Relaxed structures from a DFT study of interstitial H in amorphous In-Ga-Zn oxide (In:Ga:Zn = 1:1:2)

They can include metastable forms and reference structures, such as a clean host or a free molecule. Learned potentials proposed many of the starting structures, and made any amorphous part.

A periodic cell (Ga18HIn18O90Zn36, charge +1), relaxed in r2SCAN:
163
Lattice="12.7268 0 0 0 12.7268 0 0 0 12.7268" pbc="T T T"
O 2.553 8.76 0.017
O 5.322 10.099 0.012
In 4.496 2.457 0.448
Zn 10.548 9.77 0.515
O 4.428 0.313 0.574
Ga 10.57 2.393 0.757
Ga 2.162 4.983 0.817
O 3.563 6.229 0.787
O 11.158 0.451 0.901
Zn 7.793 0.964 0.862
In 5.702 5.865 0.955
Zn 0.483 0.317 1.093
O 7.848 5.015 1.066
Ga 9.646 5.542 1.115
O 12.107 8.588 1.051
O 1.108 11.301 1.231
O 10.911 4.18 1.324
O 0.607 2.16 1.526
Zn 8.069 10.794 1.453
Zn 2.598 7.823 1.633
O 6.384 1.997 1.732
In 5.249 9.614 2.095
O 8.612 12.498 2.223
O 10.644 10.708 2.27
O 5.818 7.648 2.385
O 6.194 11.401 2.433
O 3.818 2.417 2.537
Zn 7.117 3.674 2.45
O 1.605 4.643 2.513
O 9.412 6.64 2.549
In 4.974 0.516 2.634
Ga 10.478 12.609 2.554
O 10.434 1.991 2.704
O 3.308 9.776 2.718
Ga 2.124 11.199 2.71
In 12.434 3.756 2.768
O 5.621 4.913 2.848
Zn 7.741 7.484 2.928
Zn 12.661 8.748 2.911
O 8.158 9.373 2.898
Zn 1.978 1.913 3.02
O 2.834 0.05 3.289
O 1.611 7.691 3.283
Ga 9.841 9.753 3.625
O 12.069 5.517 3.917
Ga 10.6 6.635 3.92
O 0.896 10.388 3.942
O 8.201 3.783 4.023
O 11.059 8.414 3.988
Ga 9.419 2.465 4.125
In 4.338 3.669 4.107
Zn 1.608 5.854 4.069
O 11.552 12.639 4.091
In 7.408 11.816 4.198
In 5.132 6.68 4.265
O 0.682 2.649 4.381
O 5.626 0.446 4.634
O 8.328 0.983 4.644
O 3.515 5.499 4.627
In 2.526 9.122 4.723
O 7.146 6.923 4.835
O 9.194 10.814 4.987
O 4.476 8.469 5.115
Ga 12.508 11.401 5.068
Zn 3.607 0.154 5.242
Zn 12.119 1.472 5.236
Zn 6.785 1.943 5.421
Zn 7.95 5.14 5.397
O 9.84 5.894 5.391
O 3.337 2.113 5.517
O 6.567 10.367 5.468
O 5.799 3.555 5.622
Zn 7.434 8.694 5.586
O 3.44 11.007 5.638
O 10.444 2.478 5.695
Zn 11.92 5.325 5.919
O 1.183 5.213 5.986
Ga 4.899 10.026 6.121
O 11.744 10.094 6.098
O 0.62 12.703 6.081
Zn 9.34 0.819 6.279
In 1.745 3.243 6.33
O 1.601 8.288 6.361
Zn 4.702 2.772 7.028
O 11.675 7.234 7.026
O 8.742 8.601 7.003
Ga 12.685 8.779 6.962
In 9.854 10.404 7
Zn 2.104 6.537 7.083
Zn 9.625 6.77 7.074
O 7.957 1.897 7.194
O 10.385 12.361 7.201
Zn 9.656 3.482 7.391
O 8.354 4.983 7.371
O 0.374 2.234 7.58
O 11.401 4.632 7.649
O 3.939 6.536 7.674
Ga 0.688 0.438 7.829
O 5.143 9.614 7.88
O 5.306 1.156 7.986
O 3.183 3.583 7.955
Ga 7.091 0.989 8.49
Zn 4.967 7.855 8.644
O 0.172 9.521 8.624
Ga 4.01 5.062 8.7
Ga 11.807 6.27 8.653
O 2.222 0.064 8.868
Zn 10.495 0.4 8.869
O 5.734 4.305 8.912
Ga 7.332 5.266 8.886
O 1.004 6.548 8.89
O 6.797 7.032 8.927
O 7.4 11.986 8.939
O 10.258 2.38 8.99
O 9.943 6.946 9.127
In 8.38 8.382 9.12
Zn 5.932 10.736 9.144
In 12.123 3.3 9.207
O 9.771 10.048 9.261
O 12.41 12.589 9.327
In 4.085 0.549 9.493
In 1.587 8.467 9.727
Zn 11.511 9.597 10.044
O 7.248 1.836 10.233
O 11.75 5.205 10.208
O 3.643 8.295 10.163
O 7.12 9.598 10.285
Ga 1.26 12.131 10.325
O 1.054 3.369 10.428
O 8.304 4.587 10.396
O 3.316 5.331 10.414
Zn 5.791 3.252 10.491
O 9.668 0.182 10.607
Zn 1.073 5.437 10.606
O 4.702 11.587 10.558
Zn 9.355 2.266 10.728
Zn 2.931 3.422 10.712
Zn 9.903 5.692 10.698
In 8.459 11.222 10.749
O 1.852 10.501 10.818
H 7.159 1.095 10.896
O 4.283 2.058 10.868
O 12.662 8.271 11.058
Zn 3.946 6.881 11.549
Zn 3.686 9.811 11.486
In 11.481 0.106 11.585
O 11.407 2.312 11.75
O 0.88 0.484 11.778
O 11.576 10.724 11.754
Zn 6.796 8.802 12.014
O 5.857 7.173 12.102
O 7.177 12.511 12.078
Zn 0.708 2.552 12.201
Zn 7.701 4 12.168
O 5.72 3.984 12.34
Ga 5.451 11.929 12.271
O 10.198 6.512 12.407
O 0.888 5.781 12.495
Zn 12.098 6.984 12.495
In 0.704 9.753 12.54
O 8.63 9.907 12.564
O 8.837 2.4 12.67
O 2.647 3.393 12.709

A periodic cell (Ga18HIn18O90Zn36, charge +1), relaxed in HSE06:
163
Lattice="12.7268 0 0 0 12.7268 0 0 0 12.7268" pbc="T T T"
O 2.544 8.806 0.043
O 5.33 10.101 0.018
In 4.5 2.461 0.451
Zn 10.559 9.785 0.507
O 4.45 0.327 0.572
Ga 10.557 2.379 0.787
Ga 2.174 4.984 0.801
O 3.568 6.231 0.768
O 11.162 0.438 0.916
Zn 7.783 0.961 0.866
In 5.699 5.865 0.955
O 12.122 8.607 1.049
Zn 0.474 0.324 1.093
O 7.855 5.017 1.065
Ga 9.653 5.529 1.128
O 1.114 11.313 1.237
O 10.901 4.156 1.373
Zn 8.079 10.784 1.446
O 0.603 2.171 1.534
Zn 2.607 7.818 1.622
O 6.381 2.001 1.739
In 5.242 9.625 2.094
O 8.595 12.484 2.226
O 10.621 10.709 2.266
O 5.8 7.663 2.381
O 6.182 11.401 2.436
O 3.827 2.429 2.538
Zn 7.122 3.686 2.45
O 1.613 4.671 2.498
In 4.981 0.526 2.627
O 9.408 6.625 2.556
Ga 10.456 12.605 2.56
O 10.376 1.947 2.702
O 3.321 9.795 2.735
Ga 2.13 11.203 2.71
In 12.466 3.79 2.761
O 5.628 4.928 2.838
Zn 7.734 7.479 2.923
Zn 12.666 8.753 2.912
O 8.158 9.36 2.876
Zn 1.986 1.923 3.023
O 2.841 0.056 3.273
O 1.624 7.708 3.278
Ga 9.83 9.746 3.612
O 12.072 5.531 3.913
Ga 10.602 6.64 3.916
O 0.902 10.401 3.946
O 8.187 3.757 4.042
O 11.054 8.418 3.97
Ga 9.396 2.435 4.133
In 4.353 3.678 4.098
Zn 1.634 5.872 4.064
O 11.534 12.62 4.097
In 7.393 11.801 4.191
In 5.134 6.701 4.256
O 0.667 2.666 4.37
O 5.613 0.435 4.62
O 3.541 5.502 4.603
O 8.313 0.95 4.654
In 2.524 9.132 4.722
O 7.138 6.933 4.828
O 9.162 10.765 4.99
O 4.454 8.46 5.126
Ga 12.507 11.4 5.073
Zn 3.61 0.144 5.218
Zn 12.112 1.468 5.205
Zn 6.778 1.921 5.427
Zn 7.972 5.154 5.387
O 9.846 5.911 5.389
O 6.54 10.357 5.442
O 3.31 2.115 5.498
O 5.773 3.518 5.613
Zn 7.449 8.71 5.587
O 3.43 10.999 5.646
O 10.429 2.454 5.692
Zn 11.943 5.354 5.915
O 1.204 5.218 5.978
Ga 4.887 10.018 6.12
O 11.75 10.095 6.108
O 0.597 12.711 6.085
Zn 9.323 0.816 6.294
In 1.747 3.254 6.314
O 1.593 8.29 6.343
Zn 4.67 2.736 7.012
O 11.683 7.239 7.03
O 8.745 8.6 7.012
Ga 12.693 8.781 6.967
In 9.86 10.387 6.993
Zn 2.105 6.552 7.091
Zn 9.631 6.766 7.081
O 7.943 1.887 7.205
O 10.329 12.335 7.222
Zn 9.662 3.482 7.394
O 8.358 4.985 7.374
O 0.408 2.248 7.579
O 11.41 4.638 7.634
O 3.936 6.533 7.689
Ga 0.712 0.453 7.825
O 3.183 3.593 7.932
O 5.147 9.62 7.876
O 5.295 1.149 8.009
Ga 7.082 0.992 8.505
Ga 11.811 6.272 8.65
Zn 4.97 7.86 8.632
O 0.185 9.51 8.629
Ga 4.019 5.05 8.691
O 2.228 0.076 8.883
Zn 10.521 0.396 8.872
O 5.741 4.321 8.929
Ga 7.339 5.272 8.892
O 0.999 6.563 8.897
O 6.813 7.038 8.927
O 10.285 2.38 8.994
O 7.387 11.994 8.961
O 9.954 6.953 9.131
In 8.39 8.382 9.117
In 12.138 3.31 9.172
Zn 5.932 10.732 9.152
O 9.77 10.037 9.261
O 12.424 12.596 9.304
In 4.084 0.544 9.512
In 1.583 8.469 9.746
Zn 11.519 9.608 10.042
O 7.255 1.837 10.24
O 11.752 5.192 10.185
O 3.63 8.291 10.172
O 7.134 9.592 10.278
Ga 1.244 12.134 10.32
O 1.038 3.361 10.428
O 8.304 4.603 10.403
O 3.318 5.313 10.4
Zn 5.788 3.247 10.491
O 9.682 0.165 10.609
Zn 1.061 5.427 10.603
O 4.701 11.591 10.567
Zn 9.387 2.248 10.744
Zn 2.916 3.416 10.721
Zn 9.914 5.696 10.699
In 8.456 11.222 10.741
O 1.842 10.512 10.815
H 7.165 1.099 10.898
O 4.276 2.059 10.863
O 12.672 8.286 11.068
Zn 3.979 6.85 11.517
Zn 3.674 9.812 11.492
In 11.469 0.105 11.609
O 0.854 0.48 11.771
O 11.386 2.3 11.783
O 11.595 10.735 11.751
Zn 6.785 8.805 12.001
O 5.87 7.159 12.108
O 7.179 12.506 12.075
Zn 0.682 2.548 12.2
Zn 7.704 3.999 12.171
O 5.721 3.977 12.347
Ga 5.458 11.928 12.273
O 10.226 6.477 12.422
O 0.892 5.777 12.491
Zn 12.113 7.001 12.505
In 0.708 9.776 12.544
O 8.644 9.922 12.546
O 8.836 2.398 12.68
O 2.655 3.389 12.715

A periodic cell (Ga18HIn18O90Zn36, charge -1), relaxed in r2SCAN:
163
Lattice="12.7268 0 0 0 12.7268 0 0 0 12.7268" pbc="T T T"
In 4.173 2.406 0.232
O 5.517 9.975 0.362
Zn 10.714 9.893 0.497
O 4.437 0.378 0.657
Ga 10.565 2.41 0.767
O 11.172 0.438 0.937
Ga 2.074 5.038 0.861
In 5.606 5.797 0.937
Zn 7.822 0.964 0.971
O 7.783 4.994 1.011
O 3.493 6.251 0.951
O 12.209 8.657 0.993
Zn 0.517 0.287 1.102
Ga 9.578 5.544 1.111
Zn 8.11 10.84 1.163
O 1.273 11.299 1.199
O 10.854 4.194 1.347
O 0.586 2.091 1.657
Zn 2.738 7.978 1.659
O 6.553 1.972 1.981
O 8.703 12.399 2.291
O 5.797 7.595 2.431
O 10.816 10.685 2.367
O 6.135 11.628 2.388
O 3.773 2.472 2.51
Zn 7.144 3.72 2.491
O 1.477 4.659 2.537
In 5.524 9.663 2.535
O 9.31 6.559 2.603
O 8.141 9.396 2.623
Ga 10.539 12.587 2.6
In 4.998 0.688 2.697
O 10.463 2.018 2.749
O 3.395 9.74 2.728
Ga 2.239 11.202 2.72
In 12.358 3.707 2.815
O 5.601 4.895 2.873
Zn 12.574 8.82 2.886
Zn 7.698 7.499 2.985
Zn 1.962 1.904 3.062
O 1.538 7.727 3.237
O 2.867 0.062 3.37
Ga 9.739 9.75 3.549
O 10.957 8.392 3.928
O 0.915 10.444 3.924
O 11.975 5.473 3.975
Ga 10.516 6.605 3.959
In 4.339 3.643 4.128
O 8.227 3.83 4.073
Zn 1.55 5.877 4.051
In 7.426 11.861 4.082
Ga 9.399 2.475 4.152
In 5.083 6.612 4.244
O 11.536 12.665 4.185
O 0.672 2.647 4.448
O 3.446 5.439 4.633
O 5.619 0.437 4.749
O 8.316 0.993 4.664
In 2.41 9.076 4.701
O 6.329 10.055 4.728
O 7.066 6.913 4.907
O 9.054 10.725 4.987
O 4.272 8.307 5.15
Ga 12.533 11.415 5.09
Zn 3.648 0.144 5.301
Zn 12.103 1.494 5.318
Zn 6.756 1.918 5.515
Zn 7.871 5.137 5.47
O 9.765 5.913 5.459
O 3.348 2.143 5.591
O 10.421 2.478 5.734
O 5.798 3.581 5.662
O 3.44 10.963 5.676
Zn 7.229 8.626 5.871
Ga 4.887 9.913 5.905
O 1.129 5.244 6
Zn 11.853 5.325 5.969
O 11.724 10.072 6.042
O 0.668 12.682 6.136
Zn 9.329 0.8 6.293
In 1.719 3.285 6.294
O 1.552 8.289 6.39
Ga 12.629 8.77 6.971
In 9.849 10.373 6.981
Zn 4.715 2.868 7.126
Zn 2.098 6.537 7.088
O 11.623 7.237 7.063
O 8.729 8.593 7.065
O 7.973 1.896 7.202
Zn 9.569 6.727 7.165
O 10.395 12.333 7.191
Zn 9.549 3.445 7.433
O 5.821 9.301 7.394
O 8.274 4.969 7.454
O 0.344 2.285 7.566
O 11.312 4.652 7.7
O 3.92 6.496 7.706
Ga 0.703 0.503 7.854
O 5.314 1.271 8.046
O 3.113 3.626 8.059
H 4.52 11.321 8.39
Zn 5.04 7.835 8.544
Ga 7.091 1.1 8.594
O 0.155 9.572 8.595
Ga 11.804 6.285 8.707
Zn 6.012 10.664 8.841
Zn 10.481 0.364 8.872
Ga 3.924 5.142 8.911
O 0.986 6.563 8.87
O 7.406 12.026 8.93
O 2.242 0.469 9.021
O 10.186 2.344 9.03
O 5.626 4.35 9.008
Ga 7.269 5.242 9.002
O 6.822 7.033 8.998
O 9.947 6.953 9.189
In 8.406 8.395 9.206
In 11.992 3.322 9.257
O 9.777 10.073 9.251
O 12.437 12.645 9.335
In 4.31 0.14 9.475
In 1.598 8.481 9.643
Zn 2.596 2.573 9.671
O 3.694 8.456 9.961
Zn 11.536 9.703 10.057
O 7.191 1.959 10.21
O 1.019 3.33 10.311
O 11.757 5.226 10.263
O 7.025 9.618 10.259
Ga 1.281 12.255 10.373
Zn 5.632 3.078 10.468
O 8.272 4.646 10.487
O 3.182 5.508 10.524
O 9.682 0.171 10.616
Zn 1.192 5.337 10.637
O 4.079 1.889 10.715
Zn 9.064 2.135 10.689
O 1.881 10.594 10.717
Zn 9.891 5.685 10.756
In 8.394 11.258 10.764
O 12.703 8.332 11.021
O 4.762 11.491 10.971
Zn 3.701 9.921 11.356
In 11.486 0.196 11.607
Zn 3.735 7.029 11.613
O 11.794 10.846 11.716
O 0.915 0.563 11.832
O 11.501 2.359 11.829
Zn 6.35 8.75 11.842
O 5.685 7.029 12.016
Zn 0.749 2.618 12.199
Zn 7.583 3.872 12.165
O 5.609 3.838 12.372
O 10.196 6.54 12.449
O 8.999 10.005 12.39
O 0.85 5.834 12.49
Zn 12.088 7.031 12.452
In 0.825 9.772 12.476
O 7.306 12.223 12.456
O 2.686 8.701 12.579
Ga 5.519 11.811 12.641
O 8.847 2.351 12.694
O 2.44 3.451 12.722

A periodic cell (Ga18HIn18O90Zn36, charge -1), relaxed in HSE06:
163
Lattice="12.7268 0 0 0 12.7268 0 0 0 12.7268" pbc="T T T"
O 2.433 3.439 0.006
In 4.161 2.405 0.221
O 5.605 9.988 0.394
Zn 10.729 9.919 0.493
O 4.472 0.402 0.662
Ga 10.552 2.39 0.799
Ga 2.084 5.041 0.844
O 11.179 0.408 0.947
In 5.601 5.791 0.932
O 3.497 6.254 0.931
Zn 7.821 0.954 0.989
O 7.788 4.992 1.012
O 12.229 8.676 0.984
Zn 0.505 0.288 1.099
Ga 9.584 5.528 1.126
Zn 8.086 10.817 1.15
O 1.285 11.305 1.196
O 10.839 4.165 1.407
Zn 2.757 7.99 1.647
O 0.575 2.094 1.678
O 6.583 1.965 2.032
O 8.687 12.359 2.295
O 5.785 7.607 2.437
O 10.807 10.68 2.366
O 6.112 11.635 2.417
O 3.783 2.479 2.518
Zn 7.148 3.734 2.499
O 1.492 4.685 2.524
In 5.526 9.67 2.546
O 9.306 6.549 2.608
O 8.136 9.384 2.622
Ga 10.516 12.579 2.603
In 5.011 0.706 2.702
O 10.389 1.951 2.736
O 3.406 9.751 2.727
Ga 2.245 11.204 2.716
In 12.394 3.743 2.805
O 5.602 4.91 2.863
Zn 12.578 8.824 2.881
Zn 7.691 7.494 2.978
Zn 1.967 1.907 3.065
O 1.554 7.745 3.229
O 2.867 0.065 3.357
Ga 9.731 9.749 3.538
O 10.953 8.395 3.909
O 0.926 10.452 3.925
O 11.98 5.489 3.966
Zn 1.576 5.896 4.042
Ga 10.52 6.611 3.951
In 4.345 3.655 4.12
O 8.219 3.811 4.096
In 7.418 11.849 4.08
Ga 9.373 2.444 4.153
In 5.087 6.626 4.235
O 11.53 12.644 4.179
O 0.654 2.666 4.44
O 3.469 5.448 4.613
O 8.297 0.963 4.676
In 2.414 9.083 4.694
O 6.322 10.057 4.731
O 5.601 0.43 4.751
O 7.057 6.915 4.906
O 9.041 10.701 4.984
O 4.268 8.311 5.141
Ga 12.534 11.411 5.088
Zn 3.643 0.135 5.277
Zn 12.093 1.486 5.276
Zn 6.747 1.902 5.52
Zn 7.899 5.154 5.465
O 9.774 5.933 5.455
O 3.314 2.148 5.581
O 10.407 2.451 5.723
O 5.764 3.544 5.654
O 3.432 10.955 5.678
Zn 7.225 8.63 5.872
Ga 4.88 9.912 5.899
O 1.147 5.244 5.99
Zn 11.872 5.352 5.961
O 11.731 10.073 6.048
O 0.646 12.689 6.135
Zn 9.314 0.797 6.304
In 1.708 3.291 6.281
O 1.546 8.286 6.362
Ga 12.638 8.767 6.967
In 9.853 10.358 6.966
Zn 4.672 2.826 7.105
Zn 2.099 6.547 7.089
O 11.63 7.239 7.06
O 8.727 8.597 7.067
O 7.964 1.892 7.213
Zn 9.574 6.728 7.17
O 10.345 12.31 7.206
Zn 9.542 3.437 7.439
O 5.808 9.316 7.391
O 8.278 4.973 7.46
O 0.375 2.294 7.571
O 11.316 4.655 7.681
O 3.919 6.493 7.712
Ga 0.72 0.512 7.846
O 5.307 1.269 8.077
O 3.113 3.629 8.058
H 4.503 11.323 8.423
Zn 5.043 7.833 8.531
Ga 7.085 1.11 8.61
O 0.165 9.554 8.591
Ga 11.805 6.285 8.698
Zn 6.029 10.665 8.841
Zn 10.502 0.358 8.874
Ga 3.929 5.137 8.907
O 0.979 6.572 8.863
O 2.245 0.463 9.026
O 10.211 2.342 9.034
O 5.631 4.375 9.039
Ga 7.274 5.254 9.009
O 6.837 7.046 8.993
O 7.391 12.044 8.967
In 12.005 3.333 9.217
O 9.957 6.965 9.19
In 8.416 8.401 9.2
O 9.778 10.064 9.242
O 12.446 12.648 9.31
In 4.304 0.135 9.494
In 1.587 8.471 9.648
Zn 2.587 2.571 9.66
O 3.673 8.455 9.949
Zn 11.543 9.712 10.05
O 7.21 1.988 10.207
O 11.759 5.214 10.236
O 1.003 3.316 10.306
O 7.043 9.613 10.261
Ga 1.261 12.261 10.365
Zn 5.629 3.076 10.468
O 8.27 4.673 10.497
O 3.173 5.513 10.51
O 9.695 0.156 10.616
Zn 1.186 5.325 10.632
O 4.073 1.89 10.715
Zn 9.083 2.115 10.702
O 1.86 10.604 10.706
Zn 9.903 5.693 10.756
In 8.396 11.258 10.768
O 12.715 8.343 11.027
O 4.744 11.497 10.999
Zn 3.67 9.934 11.313
In 11.476 0.199 11.626
Zn 3.749 7.03 11.599
O 11.809 10.858 11.706
O 0.893 0.561 11.824
O 11.485 2.345 11.872
Zn 6.378 8.75 11.858
O 5.691 7.034 12.033
Zn 0.732 2.617 12.195
Zn 7.589 3.871 12.166
O 5.608 3.822 12.389
O 9.012 10.015 12.381
O 0.844 5.817 12.486
O 10.223 6.503 12.467
Zn 12.105 7.046 12.463
In 0.833 9.788 12.471
O 7.308 12.23 12.45
O 2.693 8.727 12.574
O 8.846 2.344 12.704
Ga 5.528 11.813 12.65

A periodic cell (Ga18HIn18O90Zn36, charge +1), relaxed in r2SCAN:
163
Lattice="12.7268 0 0 0 12.7268 0 0 0 12.7268" pbc="T T T"
O 8.9 2.165 0.045
In 4.337 2.411 0.38
Zn 10.715 9.818 0.529
O 4.461 0.309 0.553
Ga 10.633 2.295 0.823
Ga 2.102 4.955 0.838
O 11.226 0.367 0.943
In 5.667 5.807 0.92
O 3.519 6.164 0.877
Zn 7.85 0.787 1.03
O 7.801 4.898 1.033
O 12.202 8.568 1.036
Zn 0.573 0.267 1.082
Ga 9.592 5.434 1.066
O 1.236 11.254 1.171
O 10.884 4.104 1.341
Zn 8.103 10.762 1.27
O 0.602 2.109 1.547
O 6.48 2.021 1.701
Zn 2.621 7.824 1.654
In 5.316 9.604 2.084
O 5.828 7.62 2.325
O 10.855 10.661 2.345
O 8.707 12.344 2.339
O 6.171 11.428 2.42
O 3.832 2.42 2.507
O 1.598 4.566 2.538
O 9.373 6.545 2.502
In 4.995 0.542 2.622
Zn 7.092 3.688 2.601
Ga 10.577 12.542 2.615
O 3.345 9.707 2.665
Ga 2.197 11.168 2.69
O 10.464 1.92 2.752
In 12.415 3.697 2.793
O 8.18 9.375 2.759
O 5.61 4.918 2.869
Zn 7.755 7.487 2.854
Zn 12.657 8.794 2.917
Zn 1.979 1.907 3.026
O 2.862 0.045 3.254
O 1.602 7.687 3.289
Ga 9.845 9.724 3.56
Ga 10.593 6.593 3.843
O 12.062 5.482 3.878
O 11.038 8.364 3.934
O 0.951 10.388 3.916
Zn 1.583 5.843 4.042
In 4.308 3.677 4.117
O 8.264 3.769 4.06
Ga 9.441 2.413 4.162
In 5.143 6.688 4.239
In 7.445 11.809 4.152
O 11.598 12.638 4.168
O 0.687 2.616 4.403
O 5.624 0.468 4.624
O 3.505 5.524 4.623
O 8.315 0.969 4.692
In 2.547 9.095 4.708
O 7.167 6.961 4.78
O 9.178 10.718 4.958
O 4.499 8.471 5.125
Ga 12.597 11.399 5.072
Zn 3.604 0.176 5.215
Zn 12.138 1.463 5.328
Zn 7.976 5.185 5.34
O 9.86 5.903 5.356
O 6.574 10.378 5.411
Zn 6.761 1.923 5.487
O 3.349 2.138 5.517
Zn 7.486 8.731 5.534
O 5.797 3.569 5.611
O 3.446 11.015 5.565
O 10.454 2.464 5.728
Zn 11.87 5.299 5.885
O 1.137 5.205 5.954
O 11.782 10.078 6.038
Ga 4.913 10.071 6.077
O 0.731 12.672 6.096
Zn 9.316 0.832 6.346
In 1.739 3.251 6.312
O 1.615 8.31 6.364
Ga 12.684 8.768 6.937
In 9.913 10.4 6.949
Zn 2.054 6.529 7.027
Zn 9.628 6.8 7.027
O 11.672 7.23 6.992
O 8.765 8.622 6.973
Zn 4.713 2.886 7.078
O 7.987 1.976 7.219
O 10.421 12.36 7.178
O 8.298 5.058 7.303
Zn 9.567 3.474 7.409
O 0.353 2.214 7.526
O 11.324 4.63 7.622
O 3.875 6.609 7.654
Ga 0.764 0.439 7.833
O 5.136 9.772 7.866
O 3.132 3.651 7.951
O 5.395 1.324 8.07
Ga 11.78 6.269 8.62
Zn 4.882 7.987 8.555
O 0.152 9.526 8.596
Ga 7.174 1.252 8.695
Ga 3.889 5.166 8.721
Ga 7.163 5.458 8.685
O 0.97 6.528 8.849
O 6.732 7.221 8.807
O 2.293 0.097 8.886
Zn 10.562 0.372 8.862
O 5.626 4.449 8.882
O 10.236 2.355 9.025
In 12.08 3.295 9.145
O 9.944 6.996 9.101
In 8.41 8.448 9.086
Zn 6.021 10.875 9.079
O 7.397 12.203 9.136
O 9.789 10.087 9.222
O 12.477 12.599 9.319
In 4.167 0.576 9.498
In 1.569 8.447 9.657
Zn 11.519 9.607 10.043
H 8.125 3.908 10.113
O 3.621 8.325 10.098
O 7.441 2.335 10.202
O 8.164 4.888 10.225
O 11.704 5.196 10.171
O 7.124 9.65 10.27
Ga 1.316 12.144 10.329
O 0.991 3.354 10.375
O 3.186 5.364 10.431
Zn 5.779 3.379 10.475
O 9.769 0.111 10.611
Zn 2.861 3.417 10.625
Zn 0.996 5.425 10.606
O 4.755 11.618 10.576
Zn 9.885 5.753 10.668
Zn 9.35 2.046 10.815
O 4.272 2.129 10.836
O 1.891 10.495 10.783
In 8.504 11.219 10.818
O 12.673 8.234 11.027
Zn 3.674 9.846 11.405
In 11.562 0.076 11.613
Zn 3.691 6.935 11.628
Zn 6.369 8.668 11.669
O 11.761 10.729 11.714
O 0.961 0.501 11.782
O 11.413 2.255 11.798
O 5.663 7.026 11.996
Zn 0.68 2.549 12.179
Ga 5.492 11.885 12.296
O 5.617 3.935 12.386
O 10.191 6.443 12.407
O 7.283 12.181 12.407
O 0.84 5.753 12.506
Zn 12.069 6.978 12.501
In 0.794 9.687 12.5
O 8.97 9.966 12.487
O 2.614 8.595 12.645
Zn 7.408 3.326 12.698
O 2.538 3.384 12.658
O 5.26 10.039 12.708
